Relaxed point defects in Sr5Sn2N6 (C2/c)

Each is one defect in a periodic cell, named by the atoms that it adds and removes. Nearby atoms may have rearranged, and its site needn't be the most stable one. Unless it was free, the lattice is the bulk crystal's, which may come from another functional.

Sr in place of one N atom (N35Sn12Sr31, charge +3), relaxed in r2SCAN:
78
Lattice="10.8347 0 -0.0125 5.4173 10.2491 -0.0062 -2.3846 0 13.5855" pbc="T T T"
Sr 4.88 8.608 0.041
N 3.223 3.968 0.953
Sn 13.637 6.131 0.985
N 8.46 0.515 1.136
Sn 8.394 2.658 1.127
N 8.376 7.259 1.062
Sn 8.259 9.42 1.076
N 10.259 3.249 1.723
N 10.05 10.083 1.708
N 4.566 6.774 1.768
N 6.564 9.999 2.036
N 11.987 6.6 2.161
N 7.001 3.524 2.394
Sr 8.992 5.395 2.517
Sr 12.26 4.065 2.781
Sr 6.456 0.844 2.859
Sr 6.467 7.635 2.991
Sr 10.244 0.795 3.297
Sr 4.854 4.4 3.42
Sr 10.437 7.963 3.65
Sr 2.974 0.77 3.901
Sr 13.91 7.624 3.876
Sr 8.173 3.118 4.682
N 3.015 3.227 4.694
N 8.237 0.506 4.768
N 8.666 6.394 4.781
N 5.091 6.828 5.046
N 10.342 10.192 5.129
N 1.025 0.638 5.733
Sn 1.236 2.846 5.747
Sn 6.855 6.036 5.707
N 12.074 7.593 5.724
Sn 12.209 9.776 5.842
N 6.252 3.977 5.873
Sr 4.64 1.932 6.754
Sr 3.727 4.94 6.796
Sr 10.256 5.398 6.766
Sr 9.248 8.445 6.87
Sr 9.286 1.12 7.15
Sr 5.189 8.262 7.184
Sn 1.715 0.738 7.741
N 2.04 2.872 7.768
Sn 7.069 4.13 7.833
N 7.1 6.354 7.812
Sn 12.606 7.629 7.769
N 12.788 9.771 7.896
N 8.989 3.52 8.147
N 3.473 0.043 8.509
N 3.499 6.871 8.549
N 10.868 7.04 8.76
N 0.097 0.155 8.924
N 5.514 3.464 8.971
Sr 0.068 2.745 9.652
Sr 10.874 9.502 9.778
Sr 5.318 5.852 9.918
Sr 3.611 2.426 10.105
Sr 9.055 5.969 10.072
Sr 3.725 9.297 10.348
Sr 7.342 9.373 10.533
Sr 7.32 2.458 10.551
Sr 1.849 6.108 10.611
N 1.885 3.6 11.445
N 7.225 6.88 11.5
N 7.257 0.083 11.61
N 9.303 3.361 11.723
N 3.797 0.071 11.894
N 3.764 6.884 11.937
Sn 0.216 4.103 12.524
N 10.643 6.239 12.528
Sn 5.59 7.484 12.586
N 5.534 9.691 12.579
Sn 5.578 0.706 12.655
N 5.625 2.918 12.653
Sr 7.964 4.946 13.148
Sr 2.186 1.519 13.294
Sr 8.985 1.442 13.489
Sr 3.493 4.839 13.564
Sr 8.892 8.252 13.569

Sr in place of one N atom (N35Sn12Sr31, charge +5), relaxed in r2SCAN:
78
Lattice="10.8347 0 -0.0125 5.4173 10.2491 -0.0062 -2.3846 0 13.5855" pbc="T T T"
Sr 11.26 8.212 -0.008
Sr 4.873 8.595 0.026
N 3.142 3.981 0.957
Sn 13.644 6.169 0.964
N 8.483 0.499 1.126
N 8.368 7.275 1.073
Sn 8.236 9.422 1.055
Sn 8.373 2.63 1.15
N 9.995 10.124 1.722
N 4.602 6.729 1.758
N 10.193 3.234 1.877
N 12.027 6.687 2.145
N 6.573 10.028 2.05
N 6.923 3.476 2.354
Sr 8.858 5.371 2.515
Sr 12.197 4.171 2.746
Sr 6.47 0.778 2.815
Sr 6.456 7.672 2.997
Sr 10.215 0.799 3.258
Sr 4.846 4.473 3.341
Sr 10.399 7.953 3.599
Sr 3.021 0.848 3.767
Sr 13.905 7.644 3.892
N 8.223 0.431 4.741
Sr 8.091 3.054 4.701
N 2.934 3.44 4.658
N 8.689 6.367 4.781
N 5.115 6.851 5.064
N 10.28 10.212 5.113
N 0.946 0.807 5.729
Sn 6.874 6.018 5.692
N 12.029 7.573 5.721
Sn 12.154 9.748 5.793
Sn 1.481 2.811 5.877
N 6.208 3.973 5.888
Sr 3.847 5.008 6.784
Sr 10.299 5.442 6.753
Sr 4.782 1.846 6.922
Sr 9.28 8.42 6.868
Sr 9.238 1.013 7.136
Sr 5.241 8.202 7.244
Sn 1.689 0.703 7.801
N 2.113 2.855 7.844
Sn 7.127 4.117 7.822
N 7.107 6.321 7.806
Sn 12.605 7.653 7.764
N 9.063 3.442 7.894
N 12.631 9.81 7.87
N 3.465 0.05 8.503
N 3.513 6.91 8.541
N 10.877 7.013 8.75
N 0.079 0.137 8.929
N 5.599 3.437 9.001
Sr 0.055 2.762 9.65
Sr 10.861 9.452 9.821
Sr 5.361 5.838 9.926
Sr 3.665 2.435 10.203
Sr 9.101 6.003 10.165
Sr 3.742 9.246 10.398
Sr 7.359 2.369 10.52
Sr 1.877 6.092 10.588
Sr 7.33 9.403 10.602
N 1.877 3.59 11.465
N 7.238 6.902 11.52
N 7.253 0.023 11.605
N 9.294 3.399 11.665
N 3.796 0.14 11.898
N 3.782 6.855 11.924
Sn 0.191 4.135 12.512
N 10.712 6.287 12.494
Sn 5.587 7.471 12.595
N 5.486 9.684 12.569
Sn 5.603 0.694 12.655
N 5.824 2.918 12.655
Sr 7.789 4.839 13.08
Sr 2.158 1.555 13.328
Sr 8.978 1.444 13.489
Sr 3.452 4.876 13.571

Sr in place of one N atom (N35Sn12Sr31, charge -1), loosely relaxed in r2SCAN:
78
Lattice="10.8347 0 -0.0125 5.4173 10.2491 -0.0062 -2.3846 0 13.5855" pbc="T T T"
Sr 11.243 8.226 0.012
Sn 8.512 2.878 0.936
N 3.184 3.987 1.015
Sn 13.708 6.135 1.007
N 8.625 0.667 1.079
N 8.457 7.371 1.101
Sn 8.317 9.513 1.05
N 10.167 10.104 1.578
N 4.576 6.882 1.826
N 12.009 6.64 2.111
N 6.667 10.076 2.082
N 6.919 3.479 2.284
N 10.106 3.227 2.489
Sr 8.809 5.393 2.536
Sr 6.55 0.917 2.714
Sr 12.244 4.166 2.992
Sr 6.5 7.728 3.056
Sr 10.223 0.824 3.275
Sr 4.882 4.408 3.392
Sr 10.379 8.026 3.608
Sr 13.877 7.684 3.869
Sr 2.808 0.908 4.066
Sr 8.269 3.053 4.495
N 8.19 0.369 4.698
N 8.57 6.578 4.719
N 3.098 3.317 4.794
N 5.049 6.844 5.098
N 10.266 10.216 5.15
N 0.571 1.207 5.596
N 12.012 7.591 5.703
Sn 6.862 6.154 5.796
Sn 12.146 9.77 5.831
N 6.399 4.042 5.867
Sn 1.268 3.164 5.985
Sr 3.849 4.975 6.732
Sr 4.606 1.929 6.84
Sr 10.097 5.535 6.759
Sr 9.229 8.508 6.922
Sr 9.271 1.231 7.116
Sr 4.928 8.443 7.074
Sn 1.724 0.476 7.484
Sn 12.596 7.563 7.739
Sn 7.148 4.089 7.847
N 12.888 9.684 7.846
N 2.176 2.63 7.852
N 7.295 6.286 7.894
N 9.067 3.542 8.248
N 3.504 6.828 8.528
N 3.602 0.055 8.61
N 10.922 6.972 8.811
N 0.069 0.134 8.864
N 5.551 3.51 8.979
Sr 0.161 2.625 9.577
Sr 5.385 5.923 9.83
Sr 10.926 9.432 9.828
Sr 3.623 2.344 10.037
Sr 9.101 5.876 10.106
Sr 3.719 9.373 10.318
Sr 7.378 9.283 10.406
Sr 1.891 6.014 10.587
Sr 7.114 2.636 10.853
N 1.817 3.519 11.404
N 7.269 0.166 11.627
N 7.261 6.791 11.57
N 9.229 3.404 11.901
N 3.802 6.789 11.931
N 9.25 9.916 11.878
N 4.793 2.54 12.502
N 10.768 6.216 12.534
Sn 0.231 4.051 12.556
Sn 5.608 7.424 12.624
N 5.384 9.614 12.564
Sn 5.498 0.583 12.689
Sr 2.429 1.515 13.158
Sr 8.236 5.18 13.396
Sr 8.979 1.395 13.529
Sr 3.59 4.625 13.451
Sr 2.577 8.545 13.551

Sr in place of one N atom (N35Sn12Sr31, charge -3), loosely relaxed in r2SCAN:
78
Lattice="10.8347 0 -0.0125 5.4173 10.2491 -0.0062 -2.3846 0 13.5855" pbc="T T T"
Sr 10.575 5.159 0.064
N 8.791 0.737 0.99
Sn 8.468 2.915 0.967
Sn 8.304 9.466 1.047
Sn 13.72 6.147 1.062
N 8.369 7.299 1.1
N 2.901 4.004 1.175
N 10.187 9.988 1.516
N 4.657 6.827 1.79
N 6.613 3.155 2.023
N 12.042 6.772 2.093
N 6.744 10.238 2.113
Sr 6.672 0.656 2.574
Sr 8.19 5.368 2.747
N 9.803 3.46 2.753
Sr 4.734 4.293 3.233
Sr 12.013 4.37 3.196
Sr 6.379 7.958 3.152
Sr 10.25 0.986 3.328
Sr 10.339 8.033 3.547
Sr 13.842 7.745 3.893
Sr 2.82 0.977 4.102
N 8.257 0.086 4.54
Sr 7.895 2.817 4.511
N 8.393 7.033 4.648
N 2.968 3.384 4.82
N 4.908 0.064 5.132
N 4.983 7.123 5.149
N 6.273 4.369 5.343
N 0.524 1.238 5.666
N 11.941 7.624 5.693
Sn 6.807 6.312 5.773
Sn 12.187 9.817 5.84
Sn 1.237 3.186 6.129
Sr 3.974 5.047 6.567
Sr 9.269 8.505 6.808
Sr 4.569 1.911 6.926
Sr 9.933 5.42 7.038
Sr 4.739 8.677 6.961
Sr 9.3 1.362 7.271
Sn 1.743 0.43 7.54
Sn 7.232 3.76 7.578
Sn 12.61 7.492 7.679
N 7.477 6.045 7.754
N 12.986 9.614 7.83
N 2.156 2.579 7.961
N 3.555 6.812 8.462
N 3.675 0.032 8.629
N 5.552 3.543 8.834
N 9.099 3.569 8.758
N 10.988 6.929 8.853
N 0.118 0.099 8.96
Sr 5.594 5.927 9.584
Sr 0.245 2.513 9.767
Sr 11.001 9.384 9.789
Sr 3.722 2.338 10.066
Sr 9.218 5.771 10.293
Sr 3.76 9.229 10.265
Sr 1.989 5.873 10.46
Sr 7.455 9.317 10.45
Sr 7.303 2.682 10.661
N 7.369 0.131 11.536
N 1.871 3.452 11.597
N 7.354 6.811 11.606
N 3.863 6.729 11.809
N 9.346 9.974 11.91
N 9.21 3.421 12.099
N 4.987 2.606 12.349
Sn 5.647 0.652 12.591
N 10.903 6.237 12.554
Sn 5.637 7.369 12.591
N 5.304 9.528 12.582
Sn 0.232 4.042 12.678
Sr 2.649 1.596 13.346
Sr 3.695 4.615 13.286
Sr 2.574 8.378 13.403
Sr 8.986 1.269 13.459
Sr 8.913 8.191 13.512

Sr in place of one N atom (N35Sn12Sr31, charge +2, atomic moments summing to 0.6 μB), loosely relaxed in r2SCAN:
78
Lattice="10.8347 0 -0.0125 5.4173 10.2491 -0.0062 -2.3846 0 13.5855" pbc="T T T"
Sr 5.837 4.847 -0.003
Sr 10.321 5.246 0.084
Sn 8.324 9.552 1.041
N 8.606 0.585 1.055
Sn 8.23 2.765 1.066
N 2.924 3.839 1.113
Sn 13.655 6.026 1.054
N 8.564 7.408 1.08
N 4.75 0.028 1.478
N 4.633 6.678 1.694
N 10.008 3.414 1.805
N 12.029 6.709 2.08
N 6.594 3.283 2.218
N 6.906 10.225 2.409
Sr 3.381 1.923 2.714
Sr 6.588 7.501 2.777
Sr 6.613 0.751 2.907
Sr 11.866 4.379 3.14
Sr 10.146 1.053 3.245
Sr 10.312 7.782 3.449
Sr 4.988 4.611 3.621
Sr 13.927 7.703 3.807
Sr 8.481 4.227 3.974
N 3.074 3.522 4.742
N 8.32 7.072 4.734
Sr 7.946 9.701 4.699
N 13.836 10.173 4.718
N 10.357 10.212 4.948
N 10.431 3.228 5.125
N 4.984 6.895 5.12
Sn 1.481 2.527 5.653
N 12 7.402 5.74
Sn 12.146 9.561 5.75
N 6.569 4.155 5.756
Sn 6.784 6.33 5.868
Sr 4.733 1.832 6.678
Sr 9.021 1.523 6.838
Sr 3.764 5.008 6.817
Sr 4.54 8.591 6.996
Sr 10.612 4.766 7.158
Sr 9.24 8.018 7.181
Sn 1.598 0.556 7.714
N 1.664 2.872 7.796
Sn 7.101 4.195 7.795
Sn 12.467 7.543 7.808
N 12.7 9.708 7.797
N 7.277 6.364 7.931
N 3.452 0.109 8.503
N 8.849 3.461 8.547
N 3.403 6.871 8.566
N 5.383 3.59 8.787
N -0.022 0.061 8.918
N 10.831 6.962 8.921
Sr 5.363 6.018 9.821
Sr 10.854 9.56 9.76
Sr -0.134 2.439 9.87
Sr 3.459 2.492 9.875
Sr 9.063 5.847 10.338
Sr 3.63 9.276 10.303
Sr 7.157 2.678 10.637
Sr 1.824 5.966 10.63
Sr 7.296 9.361 10.556
N 7.25 0.193 11.522
N 1.735 3.466 11.484
N 7.204 6.957 11.566
N 9.262 10.202 11.823
N 9.119 3.44 11.921
N 3.744 6.82 11.937
Sn 5.59 0.688 12.619
N 5.222 2.832 12.626
Sn 0.108 4.018 12.618
N 10.805 6.198 12.583
Sn 5.536 7.496 12.643
N 5.168 9.655 12.643
Sr 2.657 1.724 13.209
Sr 2.368 8.491 13.438
Sr 8.872 1.464 13.52
Sr 8.926 8.332 13.559

Sr in place of one N atom (N35Sn12Sr31, charge +4, atomic moments summing to 0.6 μB), loosely relaxed in r2SCAN:
78
Lattice="10.8347 0 -0.0125 5.4173 10.2491 -0.0062 -2.3846 0 13.5855" pbc="T T T"
Sr 11.275 8.251 -0.014
Sr 4.868 8.594 0.033
N 3.201 3.972 0.955
Sn 13.637 6.141 0.974
N 8.455 0.518 1.14
Sn 8.384 2.663 1.119
N 8.365 7.258 1.062
Sn 8.251 9.415 1.066
N 10.026 10.092 1.72
N 10.242 3.239 1.753
N 4.561 6.77 1.775
N 6.57 10.001 2.043
N 11.986 6.589 2.153
N 6.998 3.52 2.395
Sr 8.973 5.394 2.524
Sr 6.454 0.83 2.846
Sr 12.25 4.062 2.755
Sr 6.462 7.634 2.985
Sr 10.21 0.783 3.252
Sr 4.876 4.447 3.37
Sr 10.437 7.954 3.642
Sr 2.979 0.797 3.843
Sr 13.906 7.621 3.877
Sr 8.158 3.115 4.691
N 3.027 3.299 4.687
N 8.223 0.517 4.769
N 8.688 6.384 4.794
N 5.103 6.835 5.052
N 10.312 10.202 5.122
N 0.999 0.734 5.727
Sn 6.869 6.033 5.701
N 12.066 7.589 5.722
Sn 1.363 2.845 5.808
Sn 12.188 9.77 5.817
N 6.248 3.975 5.881
Sr 4.684 1.91 6.811
Sr 3.803 4.972 6.82
Sr 10.287 5.416 6.757
Sr 9.277 8.43 6.874
Sr 9.26 1.086 7.158
Sr 5.205 8.228 7.222
Sn 1.696 0.726 7.766
N 2.071 2.866 7.801
Sn 7.09 4.124 7.836
N 7.09 6.347 7.814
Sn 12.605 7.639 7.767
N 12.733 9.784 7.882
N 9.024 3.507 8.057
N 3.465 0.048 8.499
N 3.496 6.878 8.551
N 10.865 7.037 8.751
N 0.09 0.139 8.925
N 5.534 3.458 8.978
Sr 0.052 2.749 9.656
Sr 10.87 9.499 9.79
Sr 5.328 5.85 9.928
Sr 3.622 2.422 10.135
Sr 9.059 5.981 10.079
Sr 3.717 9.279 10.36
Sr 7.307 2.454 10.571
Sr 1.848 6.107 10.603
Sr 7.34 9.371 10.559
N 1.878 3.597 11.446
N 7.23 6.878 11.508
N 7.253 0.075 11.616
N 9.301 3.36 11.71
N 3.794 0.075 11.894
N 3.764 6.874 11.935
Sn 0.21 4.106 12.522
N 10.639 6.242 12.519
N 5.623 2.914 12.643
Sn 5.587 7.479 12.585
N 5.525 9.691 12.57
Sn 5.574 0.695 12.663
Sr 7.953 4.938 13.142
Sr 2.169 1.511 13.297
Sr 8.986 1.44 13.485
Sr 3.493 4.821 13.547

Sr in place of one N atom (N35Sn12Sr31, charge -2, atomic moments summing to 0.5 μB), loosely relaxed in r2SCAN:
78
Lattice="10.8347 0 -0.0125 5.4173 10.2491 -0.0062 -2.3846 0 13.5855" pbc="T T T"
N 8.804 0.712 0.994
Sn 8.511 2.891 1.014
Sn 8.315 9.454 1.009
Sn 13.715 6.166 1.077
N 8.399 7.29 1.074
N 2.869 4.017 1.208
N 10.163 10.024 1.573
N 4.655 6.833 1.813
N 6.615 3.138 2.027
N 12.04 6.806 2.107
N 6.74 10.223 2.051
Sr 6.719 0.619 2.577
Sr 8.222 5.37 2.726
N 9.787 3.401 2.846
Sr 4.732 4.332 3.23
Sr 11.988 4.394 3.183
Sr 6.387 7.978 3.175
Sr 10.317 0.958 3.378
Sr 10.335 8.025 3.543
Sr 2.978 0.995 3.901
Sr 13.851 7.764 3.895
Sr 7.823 2.82 4.509
N 8.32 0.125 4.613
N 8.369 6.997 4.64
N 2.936 3.371 4.804
N 4.933 0.079 5.112
N 4.972 7.099 5.147
N 6.168 4.322 5.412
N 0.886 0.877 5.724
N 11.947 7.633 5.699
Sn 6.784 6.264 5.78
Sn 12.195 9.83 5.853
Sn 1.22 3.029 6.036
Sr 3.896 5.073 6.576
Sr 4.559 1.978 6.831
Sr 9.229 8.465 6.767
Sr 4.762 8.716 6.9
Sr 9.97 5.338 7.042
Sr 9.272 1.359 7.294
Sn 7.217 3.746 7.579
Sn 1.737 0.548 7.702
N 7.521 6.002 7.739
Sn 12.603 7.525 7.694
N 12.963 9.649 7.847
N 2.087 2.687 7.976
N 3.587 0.026 8.546
N 3.55 6.849 8.468
N 5.532 3.532 8.824
N 9.087 3.537 8.753
N 10.968 6.954 8.84
N 0.1 0.127 8.983
Sr 5.592 5.93 9.552
Sr 10.953 9.431 9.755
Sr 0.164 2.529 9.88
Sr 3.697 2.395 10.079
Sr 9.193 5.784 10.237
Sr 3.731 9.2 10.242
Sr 1.966 5.9 10.484
Sr 7.403 9.318 10.527
Sr 7.282 2.69 10.66
N 7.357 0.112 11.522
N 1.889 3.487 11.636
N 7.342 6.797 11.578
N 3.847 6.747 11.813
N 9.337 10.003 11.896
N 9.248 3.405 12.059
N 5.026 2.625 12.33
N 5.372 9.529 12.534
Sn 5.653 0.661 12.585
N 10.857 6.242 12.579
Sn 5.633 7.361 12.571
Sn 0.24 4.06 12.709
Sr 3.743 4.62 13.28
Sr 8.989 1.27 13.437
Sr 2.671 1.63 13.385
Sr 2.576 8.405 13.443
Sr 8.92 8.21 13.52
Sr 8.187 5.173 13.562

Sr in place of one Sn atom (N36Sn11Sr31, charge -2), loosely relaxed in r2SCAN:
78
Lattice="10.8347 0 -0.0125 5.4173 10.2491 -0.0062 -2.3846 0 13.5855" pbc="T T T"
Sr 4.965 1.817 0.016
Sr 5.841 4.944 0.005
Sr 11.305 8.341 0.039
Sn 8.305 2.715 0.898
N 8.544 0.545 1.033
N 3.119 3.971 1.026
Sn 13.708 6.127 0.999
N 8.471 7.365 1.136
Sn 8.288 9.551 1.069
N 10.13 3.353 1.523
N 4.668 6.797 1.703
N 10.118 10.139 1.732
N 6.646 3.256 1.987
N 12.035 6.64 2.083
N 6.634 10.199 2.104
Sr 12.071 4.111 2.933
Sr 6.578 0.827 2.991
Sr 6.51 7.773 3.059
Sr 10.075 1.011 3.16
Sr 8.517 4.553 3.422
Sr 10.273 7.825 3.425
Sr 4.909 4.371 3.467
Sr 3.078 0.835 3.884
Sr 13.858 7.558 3.861
N 3.179 3.252 4.687
N 8.41 6.81 4.707
N 13.869 10.071 4.703
N 10.032 3.401 4.832
N 4.977 6.794 5.098
N 10.473 10.239 5.085
N 11.943 7.348 5.714
N 6.624 3.985 5.789
Sn 6.777 6.176 5.786
Sn 12.212 9.523 5.829
Sr 1.201 2.634 5.876
N 1.546 0.053 5.964
Sr 8.58 2.095 6.238
Sr 10.006 5.426 6.584
Sr 8.89 8.631 6.666
Sr 4.808 8.939 6.707
Sr 4.632 1.889 6.809
Sr 3.749 4.961 6.816
N 7.317 6.368 7.83
Sn 12.493 7.438 7.763
Sn 7.061 4.236 7.861
N 12.689 9.594 7.876
Sn 1.767 0.692 7.957
N 2.089 2.792 8.144
N 8.868 3.53 8.444
N 3.45 6.857 8.527
N 3.557 0.021 8.671
N 5.417 3.665 8.912
N 10.895 6.827 8.882
N 0.091 0.082 9.014
Sr -0.018 2.623 9.653
Sr 5.395 6.135 9.767
Sr 10.814 9.303 9.778
Sr 3.568 9.284 10.021
Sr 9.043 5.865 10.115
Sr 3.65 2.443 10.194
Sr 7.274 2.581 10.561
Sr 1.906 5.925 10.56
Sr 7.264 9.448 10.705
N 7.273 0.105 11.508
N 1.876 3.517 11.592
N 7.249 6.959 11.57
N 9.217 3.458 11.819
N 3.793 6.852 11.903
N 9.193 10.225 11.996
N 5.357 2.788 12.465
N 10.764 6.255 12.535
Sn 5.598 0.625 12.572
Sn 0.184 4.076 12.571
N 5.328 9.651 12.633
Sn 5.58 7.484 12.655
Sr 8.98 1.499 13.467
Sr 8.073 5.231 13.484
Sr 2.579 8.634 13.516

Sr in place of one Sn atom (N36Sn11Sr31, charge -1, atomic moments summing to 0.8 μB), relaxed in r2SCAN:
78
Lattice="10.8347 0 -0.0125 5.4173 10.2491 -0.0062 -2.3846 0 13.5855" pbc="T T T"
Sr 4.974 1.831 -0.001
Sr 11.304 8.365 -0.004
Sn 8.297 2.72 0.949
N 8.534 0.557 1.037
Sn 13.715 6.157 0.973
Sn 8.289 9.568 1.026
N 3.119 3.989 1.061
N 8.512 7.39 1.08
N 10.107 3.352 1.636
N 4.672 6.805 1.689
N 10.11 10.16 1.708
N 6.641 3.272 2.03
N 12.029 6.609 2.067
N 6.628 10.16 2.083
Sr 12.064 4.135 2.854
Sr 6.561 0.821 3.004
Sr 6.554 7.707 2.999
Sr 10.085 0.913 3.202
Sr 4.847 4.394 3.355
Sr 10.243 7.772 3.38
Sr 8.452 4.349 3.637
Sr 3.075 0.777 3.842
Sr 13.865 7.536 3.857
N 3.321 3.186 4.738
N 8.417 6.724 4.67
N 13.854 10.027 4.706
N 10.044 3.272 4.993
N 4.981 6.719 5.072
N 10.431 10.155 5.05
N 11.976 7.289 5.735
Sr 1.295 2.725 5.763
N 6.777 3.902 5.783
Sn 6.783 6.111 5.756
Sn 12.18 9.469 5.788
N 1.492 0.117 5.891
Sr 8.718 1.828 6.579
Sr 8.824 8.641 6.632
Sr 4.688 1.872 6.741
Sr 9.997 5.448 6.744
Sr 4.818 8.844 6.707
Sr 3.739 4.959 6.878
N 7.331 6.364 7.788
Sn 12.504 7.479 7.782
N 12.686 9.658 7.828
Sn 1.72 0.762 7.879
Sn 7.08 4.223 7.859
N 2.031 2.871 8.07
N 3.477 6.918 8.52
N 3.508 0.078 8.61
N 8.855 3.546 8.554
N 0.042 0.151 8.937
N 5.393 3.696 8.871
N 10.898 6.873 8.897
Sr -0.01 2.65 9.701
Sr 5.421 6.163 9.745
Sr 10.79 9.378 9.738
Sr 3.569 9.332 10.032
Sr 3.63 2.471 10.143
Sr 9.084 5.888 10.218
Sr 7.257 2.652 10.611
Sr 1.902 5.96 10.573
Sr 7.255 9.493 10.645
N 7.261 0.158 11.5
N 7.26 6.999 11.545
N 1.861 3.533 11.591
N 9.192 3.488 11.894
N 3.797 6.868 11.887
N 3.776 0.011 11.954
N 5.336 2.837 12.517
N 10.771 6.268 12.522
Sn 5.588 0.661 12.571
Sn 0.176 4.083 12.601
Sn 5.584 7.518 12.616
N 5.316 9.683 12.59
Sr 8.953 1.494 13.479
Sr 3.507 4.936 13.54
Sr 2.576 8.641 13.5
Sr 7.996 5.262 13.556

Sn in place of one N atom (N35Sn13Sr30, charge +1), loosely relaxed in r2SCAN:
78
Lattice="10.8347 0 -0.0125 5.4173 10.2491 -0.0062 -2.3846 0 13.5855" pbc="T T T"
Sr 10.328 5.259 0.017
Sr 4.855 8.667 0.024
Sr 5.802 4.971 0.053
Sr 11.255 8.408 0.073
Sn 8.216 9.622 0.885
Sn 8.169 2.775 1.023
N 8.436 0.59 1.072
N 2.817 3.934 1.104
Sn 13.611 6.135 1.06
N 8.543 7.488 1.071
N 4.557 0.16 1.509
N 9.973 3.371 1.748
N 4.616 6.736 1.725
N 6.462 10.186 1.772
N 6.5 3.277 2.114
N 11.997 6.849 2.114
Sr 3.096 1.93 2.686
Sr 6.454 0.762 2.892
Sr 6.567 7.717 2.888
Sr 10.105 0.938 3.195
Sr 11.693 4.517 3.156
Sr 4.918 4.64 3.533
Sr 10.08 7.784 3.468
Sr 13.886 7.65 3.924
Sr 8.387 3.82 4.046
N 2.892 3.811 4.589
N 13.639 10.213 4.648
N 8.804 6.189 4.923
N 5.187 6.897 4.981
Sn 7.949 10.005 5.01
N 10.181 10.195 5.04
N 10.481 2.926 5.126
Sn 1.619 2.554 5.595
Sn 6.92 6.11 5.716
N 6.385 3.981 5.81
N 11.944 7.396 5.775
Sn 12.057 9.535 5.769
Sr 10.419 4.984 6.727
Sr 9.08 1.339 6.89
Sr 4.837 1.754 6.913
Sr 3.769 4.872 6.85
Sr 9.237 8.04 7.18
Sr 5.082 8.261 7.155
N 2.076 2.77 7.699
Sn 1.817 0.573 7.762
Sn 7.081 4.175 7.799
N 7.038 6.402 7.836
Sn 12.535 7.559 7.812
N 12.576 9.754 7.811
N 8.906 3.514 8.418
N 3.462 6.855 8.557
N 3.552 0.031 8.69
N 0.042 0.144 8.768
N 5.46 3.515 8.891
N 10.877 6.931 8.896
Sr 0.017 2.615 9.697
Sr 5.335 5.89 9.915
Sr 10.892 9.413 9.873
Sr 3.608 2.43 10.081
Sr 9.098 5.81 10.293
Sr 3.744 9.331 10.352
Sr 7.251 2.609 10.58
Sr 7.346 9.336 10.597
Sr 1.835 6.054 10.669
N 1.784 3.553 11.488
N 7.218 6.846 11.542
N 7.291 0.169 11.567
N 9.182 3.501 11.793
N 9.25 10.225 11.885
N 3.756 6.876 11.952
N 5.437 9.638 12.384
N 5.295 2.849 12.541
Sn 5.593 0.686 12.613
Sn 0.124 4.084 12.599
N 10.752 6.249 12.582
Sn 5.583 7.482 12.611
Sr 2.65 1.792 13.265
Sr 8.777 1.622 13.502

Sn in place of one N atom (N35Sn13Sr30, charge +3), loosely relaxed in r2SCAN:
78
Lattice="10.8347 0 -0.0125 5.4173 10.2491 -0.0062 -2.3846 0 13.5855" pbc="T T T"
Sr 5.804 4.923 0.008
Sr 11.275 8.377 0.103
Sr 4.948 8.623 0.057
N 3.11 3.929 0.857
Sn 8.299 2.723 0.954
Sn 13.65 6.11 0.952
Sn 8.241 9.532 1.1
N 8.326 0.565 1.2
N 8.395 7.332 1.2
N 10.185 3.314 1.509
N 10.052 10.171 1.724
N 4.575 6.745 1.773
N 6.775 3.573 2.05
N 11.997 6.541 2.126
N 6.534 10.144 2.066
Sr 12.215 3.986 2.744
Sr 8.733 5.184 2.72
Sr 6.378 1.09 2.971
Sr 6.442 7.766 3.071
Sr 10.062 1.001 3.169
Sr 4.883 4.406 3.462
Sr 10.368 8.008 3.509
Sr 13.864 7.454 3.879
Sr 2.908 0.743 3.967
N 3.077 3.188 4.682
N 8.57 6.732 4.779
N 8.124 0.841 4.912
N 5.067 6.756 5.106
N 10.344 10.204 5.135
Sn 8.271 3.016 5.188
Sn 6.883 6.022 5.688
N 12.068 7.629 5.695
N 1.056 0.64 5.826
Sn 1.328 2.869 5.824
N 6.376 3.901 5.803
Sn 12.186 9.797 5.87
Sr 10.278 5.443 6.516
Sr 4.657 1.905 6.764
Sr 9.286 8.445 6.835
Sr 3.788 4.891 6.894
Sr 9.408 0.886 7.142
Sr 5.303 8.15 7.282
N 8.972 3.315 7.445
Sn 12.646 7.577 7.742
Sn 1.783 0.708 7.817
N 2.22 2.818 7.821
Sn 7.107 4.09 7.844
N 7.085 6.254 7.818
N 12.797 9.701 7.901
N 3.544 6.839 8.563
N 8.934 10.209 8.564
N 10.916 6.934 8.71
N 0.152 0.189 9.022
N 5.556 3.441 8.96
Sr 0.086 2.836 9.49
Sr 10.902 9.433 9.79
Sr 5.376 5.834 10.003
Sr 3.657 2.374 10.175
Sr 9.117 6.114 10.229
Sr 3.758 9.297 10.407
Sr 1.91 6.081 10.581
Sr 7.196 2.485 10.711
Sr 7.297 9.436 10.674
N 1.853 3.57 11.361
N 9.249 3.518 11.541
N 7.216 6.927 11.584
N 7.289 0.08 11.671
N 9.218 10.204 11.93
N 3.791 6.875 11.95
Sn 0.198 4.108 12.414
N 5.332 2.754 12.515
N 10.693 6.267 12.488
N 5.369 9.654 12.633
Sn 5.567 0.584 12.691
Sn 5.584 7.475 12.703
Sr 8.137 5.163 13.318
Sr 9.092 1.505 13.432
Sr 2.455 1.739 13.443
